Relaxed structures from a DFT study of these cases:
- bis(ethylcyclopentadienyl)ruthenium adsorbed on a full inhibitor layer of aniline (bound by aniline → C6H6N* + ½ H2; 4.5 per nm²) on bare TiN(100)
- the reaction Ru(EtCp)2 → C14H17Ru* + H* (by C-H scission, on the surface's metal atoms; Ru(EtCp)2 = bis(ethylcyclopentadienyl)ruthenium) at a full inhibitor layer of aniline (bound by aniline → C6H6N* + ½ H2; 4.5 per nm²) on bare TiN(100)
- the reaction [C6H6N]* + Ru(EtCp)2 → EtCp* + [C6H6N]Ru(EtCp) (Ru(EtCp)2 = bis(ethylcyclopentadienyl)ruthenium) at a full inhibitor layer of aniline (bound by aniline → C6H6N* + ½ H2; 4.5 per nm²) on bare TiN(100)
- bis(ethylcyclopentadienyl)ruthenium adsorbed on a full inhibitor layer of aniline (bound by aniline → C6H6N* + ½ H2; 4.5 per nm²), less one molecule per cell, on bare TiN(100)
- the reaction [C6H6N]* + Ru(EtCp)2 → EtCp* + [C6H6N]Ru(EtCp)* (Ru(EtCp)2 = bis(ethylcyclopentadienyl)ruthenium) at a full inhibitor layer of aniline (bound by aniline → C6H6N* + ½ H2; 4.5 per nm²), less one molecule per cell, on bare TiN(100)

They can include metastable forms and reference structures, such as a clean host or a free molecule. Learned potentials proposed many of the starting structures, and made any amorphous part.

A slab (C56H60N87RuTi80), relaxed in r2SCAN+rVV10 with the first 80 atoms held:
284
Lattice="13.3585 0 0 0 13.3585 0 0 0 30" pbc="T T F"
N 0 0 6
N 6.679 0 6
Ti 4.676 0.668 6
Ti 11.355 0.668 6
N 2.672 1.336 6
N 9.351 1.336 6
Ti 0.668 2.004 6
Ti 7.347 2.004 6
N 5.343 2.672 6
N 12.023 2.672 6
Ti 3.34 3.34 6
Ti 10.019 3.34 6
N 1.336 4.008 6
N 8.015 4.008 6
Ti 6.011 4.676 6
Ti 12.691 4.676 6
N 4.008 5.343 6
N 10.687 5.343 6
Ti 2.004 6.011 6
Ti 8.683 6.011 6
N 0 6.679 6
N 6.679 6.679 6
Ti 4.676 7.347 6
Ti 11.355 7.347 6
N 2.672 8.015 6
N 9.351 8.015 6
Ti 0.668 8.683 6
Ti 7.347 8.683 6
N 5.343 9.351 6
N 12.023 9.351 6
Ti 3.34 10.019 6
Ti 10.019 10.019 6
N 1.336 10.687 6
N 8.015 10.687 6
Ti 6.011 11.355 6
Ti 12.691 11.355 6
N 4.008 12.023 6
N 10.687 12.023 6
Ti 2.004 12.691 6
Ti 8.683 12.691 6
Ti 0 0 8.112
Ti 6.679 0 8.112
N 4.676 0.668 8.112
N 11.355 0.668 8.112
Ti 2.672 1.336 8.112
Ti 9.351 1.336 8.112
N 0.668 2.004 8.112
N 7.347 2.004 8.112
Ti 5.343 2.672 8.112
Ti 12.023 2.672 8.112
N 3.34 3.34 8.112
N 10.019 3.34 8.112
Ti 1.336 4.008 8.112
Ti 8.015 4.008 8.112
N 6.011 4.676 8.112
N 12.691 4.676 8.112
Ti 4.008 5.343 8.112
Ti 10.687 5.343 8.112
N 2.004 6.011 8.112
N 8.683 6.011 8.112
Ti 0 6.679 8.112
Ti 6.679 6.679 8.112
N 4.676 7.347 8.112
N 11.355 7.347 8.112
Ti 2.672 8.015 8.112
Ti 9.351 8.015 8.112
N 0.668 8.683 8.112
N 7.347 8.683 8.112
Ti 5.343 9.351 8.112
Ti 12.023 9.351 8.112
N 3.34 10.019 8.112
N 10.019 10.019 8.112
Ti 1.336 10.687 8.112
Ti 8.015 10.687 8.112
N 6.011 11.355 8.112
N 12.691 11.355 8.112
Ti 4.008 12.023 8.112
Ti 10.687 12.023 8.112
N 2.004 12.691 8.112
N 8.683 12.691 8.112
N 13.355 0.007 10.241
Ti 4.686 0.657 10.23
Ti 11.343 0.666 10.233
N 9.351 1.332 10.238
Ti 0.688 2.025 10.214
Ti 7.358 1.989 10.235
N 5.342 2.678 10.242
N 12.019 2.679 10.24
Ti 3.316 3.345 10.23
Ti 9.987 3.358 10.225
Ti 6.056 4.692 10.231
Ti 12.725 4.688 10.222
N 4.009 5.344 10.248
N 10.688 5.344 10.246
Ti 1.966 6.013 10.229
Ti 8.648 6.005 10.222
Ti 4.7 7.337 10.227
Ti 11.387 7.33 10.222
N 2.68 8.009 10.248
N 9.36 8.01 10.236
Ti 0.677 8.677 10.225
Ti 7.347 8.676 10.231
N 5.338 9.359 10.241
N 12.016 9.353 10.237
Ti 3.307 10.03 10.235
Ti 9.982 10.039 10.218
Ti 12.73 11.34 10.215
Ti 6.055 11.366 10.236
N 4.014 12.02 10.25
N 10.687 12.024 10.243
Ti 1.995 12.686 10.227
Ti 8.644 12.686 10.22
N 6.672 0.004 10.26
N 2.678 1.332 10.25
N 1.339 4.013 10.256
N 8.016 4 10.258
N 0.001 6.684 10.257
N 6.68 6.685 10.262
N 1.338 10.684 10.254
N 8.015 10.681 10.254
Ti 5.351 2.66 12.222
Ti 12.038 2.66 12.221
Ti 4.011 5.353 12.238
Ti 9.35 8.023 12.211
Ti 5.36 9.342 12.223
Ti 12.035 9.359 12.224
Ti 3.987 12.03 12.249
Ti 10.69 12.031 12.228
Ti 13.351 13.353 12.232
N 4.647 0.67 12.334
Ti 2.65 1.349 12.291
Ti 9.349 1.331 12.257
N 0.655 1.993 12.292
N 7.343 1.985 12.315
N 3.362 3.348 12.344
N 10.037 3.343 12.319
N 6.015 4.678 12.346
N 12.672 4.674 12.321
Ti 10.691 5.337 12.254
N 8.704 6.016 12.329
N 4.66 7.352 12.342
N 11.345 7.366 12.321
Ti 2.659 8.023 12.257
N 0.667 8.675 12.303
N 7.357 8.68 12.331
N 3.352 10.027 12.35
N 10.035 10.018 12.335
N 6.015 11.352 12.341
N 12.674 11.367 12.348
N 1.999 12.695 12.342
N 8.695 12.699 12.318
N 11.36 0.669 12.385
N 2.014 6.021 12.355
Ti 1.37 4.027 12.478
Ti 8.036 3.995 12.503
Ti 6.669 6.67 12.523
Ti 13.325 6.688 12.521
Ti 1.34 10.687 12.5
Ti 6.654 13.343 12.521
Ti 8.06 10.675 12.551
H 9.998 2.016 14.197
H 10.576 6.404 14.285
H 3.188 8.838 14.361
N 6.517 0.103 14.506
N 1.25 3.822 14.465
N 8.012 3.81 14.479
H 4.943 4.784 14.483
N 13.249 6.636 14.499
N 6.687 6.826 14.514
N 1.141 10.548 14.472
N 8.146 10.77 14.503
H 3.231 2.049 14.595
H 10.015 8.822 14.645
H 5.339 11.058 14.601
H 7.599 11.599 14.744
H 7.008 0.935 14.83
H 0.51 4.426 14.813
H 7.3 7.578 14.823
H 0.449 11.195 14.84
H 7.39 4.488 14.912
H 0.795 6.835 14.926
C 2.272 1.682 14.964
C 9.389 1.899 15.091
C 1.191 2.593 15.061
C 11.005 5.959 15.18
C 2.525 8.696 15.213
C 8.44 2.9 15.401
C 12.382 6.124 15.433
C 1.474 9.619 15.414
C 2.188 0.41 15.527
C 5.151 5.189 15.47
C 5.146 11.682 15.466
C 5.716 12.971 15.518
H 3.035 13.098 15.462
C 6.079 6.246 15.6
C 9.755 9.286 15.594
C 8.789 10.311 15.627
H 10.456 0.155 15.716
C 0.031 2.159 15.736
H 12.55 2.844 15.836
H 9.083 5.46 15.948
C 9.747 0.922 16.011
H 3.711 7.112 16.024
C 1.039 0.005 16.193
C 10.142 5.491 16.162
C 2.882 7.783 16.199
C 13.326 0.893 16.292
H 3.81 3.827 16.434
H 4.068 10.15 16.499
C 4.534 4.623 16.577
C 0.787 9.548 16.647
C 4.455 11.159 16.553
C 5.487 0.369 16.686
H 5.888 1.374 16.741
C 7.958 2.922 16.731
C 12.843 5.736 16.71
H 11.172 8.11 16.685
C 10.422 8.889 16.746
H 1.004 12.39 16.667
H 12.425 0.603 16.819
H 13.305 10.215 16.816
H 0.539 5.856 16.931
C 6.37 6.684 16.911
C 8.5 10.885 16.886
H 7.744 11.662 16.941
H 7.257 3.701 17.019
H 7.084 7.492 17.045
C 9.225 0.937 17.297
C 10.618 5.104 17.406
C 2.212 7.752 17.415
H 1.131 3.769 17.555
C 1.157 8.642 17.623
C 8.355 1.969 17.652
C 11.981 5.228 17.667
C 4.276 11.904 17.71
C 4.791 13.198 17.758
C 4.827 5.075 17.859
H 9.501 0.173 18.013
C 5.754 6.108 18.009
C 10.138 9.482 17.971
C 9.163 10.476 18.029
H 2.606 1.644 18.243
H 9.94 4.723 18.158
H 2.508 7.043 18.177
C 1.614 3.627 18.507
H 4.654 0.444 18.645
H 12.38 4.912 18.625
H 0.605 8.619 18.558
H 3.746 11.485 18.555
H 12.728 12.926 18.642
H 7.961 2.016 18.661
H 4.336 4.637 18.719
H 11.542 1.934 18.848
C 2.396 2.493 18.878
H 10.659 9.163 18.865
H 5.997 6.476 19
H 8.913 10.938 18.978
H 1.175 11.349 19.318
H 1.778 13.012 19.282
C 1.603 4.536 19.609
H 1.109 5.496 19.639
H 5.511 2.25 19.657
C 13.024 12.862 19.691
C 12.022 1.914 19.817
C 1.091 12.332 19.787
Ru 0.68 2.663 20.228
C 2.867 2.686 20.218
H 12.335 12.143 20.153
C 12.811 0.837 20.336
H 3.684 0.773 20.656
C 5.275 2.244 20.724
H 11.415 3.875 20.716
C 2.375 3.956 20.662
C 11.953 2.943 20.803
H 1.413 12.237 20.826
C 3.824 1.814 20.962
H 5.444 3.256 21.098
H 5.976 1.573 21.226
H 2.569 4.4 21.627
C 13.232 1.219 21.65
C 12.703 2.513 21.94
H 3.6 1.853 22.032
H 0.468 0.617 22.322
H 12.831 3.06 22.86

A slab (C56H60N87RuTi80), relaxed in r2SCAN+rVV10 with the first 80 atoms held:
284
Lattice="13.3585 0 0 0 13.3585 0 0 0 30" pbc="T T F"
N 0 0 6
N 6.679 0 6
Ti 4.676 0.668 6
Ti 11.355 0.668 6
N 2.672 1.336 6
N 9.351 1.336 6
Ti 0.668 2.004 6
Ti 7.347 2.004 6
N 5.343 2.672 6
N 12.023 2.672 6
Ti 3.34 3.34 6
Ti 10.019 3.34 6
N 1.336 4.008 6
N 8.015 4.008 6
Ti 6.011 4.676 6
Ti 12.691 4.676 6
N 4.008 5.343 6
N 10.687 5.343 6
Ti 2.004 6.011 6
Ti 8.683 6.011 6
N 0 6.679 6
N 6.679 6.679 6
Ti 4.676 7.347 6
Ti 11.355 7.347 6
N 2.672 8.015 6
N 9.351 8.015 6
Ti 0.668 8.683 6
Ti 7.347 8.683 6
N 5.343 9.351 6
N 12.023 9.351 6
Ti 3.34 10.019 6
Ti 10.019 10.019 6
N 1.336 10.687 6
N 8.015 10.687 6
Ti 6.011 11.355 6
Ti 12.691 11.355 6
N 4.008 12.023 6
N 10.687 12.023 6
Ti 2.004 12.691 6
Ti 8.683 12.691 6
Ti 0 0 8.112
Ti 6.679 0 8.112
N 4.676 0.668 8.112
N 11.355 0.668 8.112
Ti 2.672 1.336 8.112
Ti 9.351 1.336 8.112
N 0.668 2.004 8.112
N 7.347 2.004 8.112
Ti 5.343 2.672 8.112
Ti 12.023 2.672 8.112
N 3.34 3.34 8.112
N 10.019 3.34 8.112
Ti 1.336 4.008 8.112
Ti 8.015 4.008 8.112
N 6.011 4.676 8.112
N 12.691 4.676 8.112
Ti 4.008 5.343 8.112
Ti 10.687 5.343 8.112
N 2.004 6.011 8.112
N 8.683 6.011 8.112
Ti 0 6.679 8.112
Ti 6.679 6.679 8.112
N 4.676 7.347 8.112
N 11.355 7.347 8.112
Ti 2.672 8.015 8.112
Ti 9.351 8.015 8.112
N 0.668 8.683 8.112
N 7.347 8.683 8.112
Ti 5.343 9.351 8.112
Ti 12.023 9.351 8.112
N 3.34 10.019 8.112
N 10.019 10.019 8.112
Ti 1.336 10.687 8.112
Ti 8.015 10.687 8.112
N 6.011 11.355 8.112
N 12.691 11.355 8.112
Ti 4.008 12.023 8.112
Ti 10.687 12.023 8.112
N 2.004 12.691 8.112
N 8.683 12.691 8.112
N 0 0.006 10.237
Ti 4.7 0.653 10.217
Ti 11.352 0.661 10.233
N 2.68 1.331 10.232
N 9.354 1.331 10.24
Ti 0.681 2.036 10.216
Ti 7.359 2 10.232
N 5.342 2.677 10.242
N 12.017 2.678 10.242
Ti 3.316 3.354 10.223
Ti 9.993 3.357 10.22
Ti 6.055 4.688 10.228
Ti 12.728 4.689 10.229
N 10.685 5.346 10.25
Ti 1.959 5.997 10.226
Ti 8.639 6.007 10.222
Ti 4.699 7.33 10.221
Ti 11.378 7.334 10.225
N 2.677 8.006 10.238
N 9.355 8.009 10.242
Ti 0.671 8.679 10.231
Ti 7.348 8.683 10.234
N 12.015 9.349 10.239
N 5.337 9.358 10.244
Ti 3.311 10.033 10.226
Ti 9.988 10.034 10.222
Ti 12.729 11.335 10.221
Ti 6.051 11.368 10.236
N 4.014 12.021 10.246
N 10.688 12.022 10.249
Ti 1.99 12.674 10.222
Ti 8.644 12.68 10.222
N 6.679 0.006 10.26
N 1.338 4.008 10.257
N 8.018 4.002 10.253
N 4.006 5.344 10.25
N 6.676 6.687 10.258
N 13.355 6.685 10.262
N 1.338 10.68 10.257
N 8.015 10.681 10.257
Ti 9.36 1.334 12.233
Ti 2.676 1.352 12.221
Ti 5.354 2.661 12.223
Ti 12.028 2.661 12.227
Ti 3.993 5.339 12.244
Ti 10.679 5.348 12.238
Ti 2.667 8.024 12.222
Ti 9.335 8.02 12.235
Ti 5.352 9.346 12.228
Ti 12.033 9.349 12.226
Ti 3.99 12.029 12.244
Ti 10.695 12.024 12.241
Ti 13.353 13.355 12.223
N 4.648 0.668 12.322
N 0.662 1.993 12.329
N 7.354 2.005 12.327
N 3.361 3.329 12.345
N 10.04 3.332 12.338
N 6.006 4.677 12.324
N 12.678 4.68 12.341
N 2.014 6.009 12.338
N 8.691 6.02 12.325
N 4.643 7.348 12.323
N 11.324 7.348 12.33
N 0.67 8.684 12.329
N 7.347 8.686 12.337
N 10.041 10.015 12.328
N 6.008 11.36 12.344
N 12.684 11.359 12.345
N 2.003 12.705 12.341
N 8.7 12.696 12.328
N 11.359 0.667 12.394
N 3.352 10.013 12.35
Ti 1.35 3.981 12.541
Ti 8.048 3.998 12.525
Ti 6.644 6.67 12.509
Ti 13.331 6.665 12.529
Ti 1.35 10.682 12.524
Ti 8.052 10.69 12.531
Ti 6.655 13.353 12.519
H 2.247 1.38 14.371
H 2.639 8.379 14.434
H 9.717 8.543 14.4
N 6.591 0.226 14.486
N 1.332 3.928 14.507
N 8.076 4.07 14.478
H 5.051 4.574 14.456
N 6.535 6.814 14.488
N 13.276 6.863 14.498
N 8.123 10.713 14.502
N 1.354 10.752 14.514
H 9.546 1.808 14.584
H 11.798 4.63 14.645
H 5.227 11.288 14.6
H 7.662 4.964 14.745
H 7.119 1.051 14.765
H 7.107 7.588 14.822
H 0.483 7.665 14.768
H 1.023 4.834 14.858
H 11.555 10.894 14.935
H 0.931 11.611 14.856
H 7.694 11.568 14.854
C 9.189 8.689 15.342
C 2.06 1.762 15.37
C 5.064 5.096 15.408
C 2.406 8.751 15.428
C 9.138 2.147 15.537
C 1.541 3.06 15.547
C 5.82 6.279 15.535
C 8.424 9.86 15.53
C 5.235 11.851 15.528
C 8.395 3.343 15.593
C 11.88 5.181 15.579
C 12.641 6.366 15.613
C 1.768 9.997 15.578
H 10.344 12.004 15.598
H 12.063 12.44 15.642
C 5.927 13.077 15.58
C 11.354 11.61 15.741
H 10 6.895 16.184
H 3.234 7.008 16.342
H 2.796 13.313 16.252
C 2.35 0.926 16.438
H 3.937 3.567 16.39
C 9.422 7.792 16.375
C 4.469 4.502 16.513
C 2.777 7.974 16.513
H 10.044 0.536 16.629
H 4.234 10.313 16.62
C 9.453 1.442 16.691
H 10.792 3.716 16.693
C 11.333 4.651 16.739
C 4.696 11.29 16.677
C 5.98 0.389 16.82
C 5.886 6.866 16.815
C 7.982 10.122 16.847
H 6.488 1.346 16.878
C 1.277 3.453 16.879
C 7.995 3.797 16.869
H 7.439 4.725 16.941
C 12.781 7.015 16.858
H 6.43 7.795 16.93
H 13.349 7.938 16.907
C 1.576 10.442 16.903
H 7.423 11.033 17.037
H 0.874 4.444 17.059
H 12.467 10.413 17.137
C 11.501 10.92 17.103
H 1.132 11.419 17.065
H 10.739 10.145 17.205
C 2.098 1.346 17.739
C 8.934 8.048 17.65
C 4.58 5.075 17.775
C 2.561 8.431 17.809
C 9.037 1.902 17.935
C 1.545 2.61 17.942
C 5.292 6.265 17.911
C 8.234 9.233 17.877
C 4.781 11.949 17.898
C 8.311 3.087 18.011
C 11.5 5.291 17.962
C 12.225 6.479 18.007
C 1.968 9.678 17.987
C 5.419 13.188 17.954
H 13.344 12.998 18.188
C 11.398 11.873 18.253
H 9.103 7.335 18.448
H 2.336 0.7 18.576
H 4.12 4.598 18.632
H 2.853 7.825 18.657
C 12.381 12.839 18.651
H 9.287 1.344 18.825
H 4.36 11.5 18.789
H 5.486 0.367 18.893
H 1.333 2.954 18.949
H 11.075 4.865 18.862
H 5.383 6.739 18.883
H 7.861 9.458 18.87
H 7.984 3.466 18.974
H 12.361 6.995 18.951
H 1.807 10.071 18.982
H 9.355 11.473 19.061
C 10.269 12.043 19.119
C 11.867 0.231 19.752
H 13.302 8.944 19.802
H 10.61 8.377 19.907
C 10.561 13.089 20.051
H 12.376 1.032 20.266
Ru 11.99 11.497 20.332
C 12.996 9.588 20.614
H 9.908 0.086 20.834
H 1.429 10.906 20.947
C 10.632 8.561 20.985
H 9.005 9.982 21.05
H 8.489 8.289 21.156
C 0.421 10.624 21.211
C 11.724 9.543 21.273
H 10.887 7.602 21.456
C 9.256 9.003 21.463
C 12.996 11.228 22.241
C 11.734 10.562 22.28
H 9.217 9.078 22.551
H 10.919 10.798 22.947
H 13.303 12.046 22.875
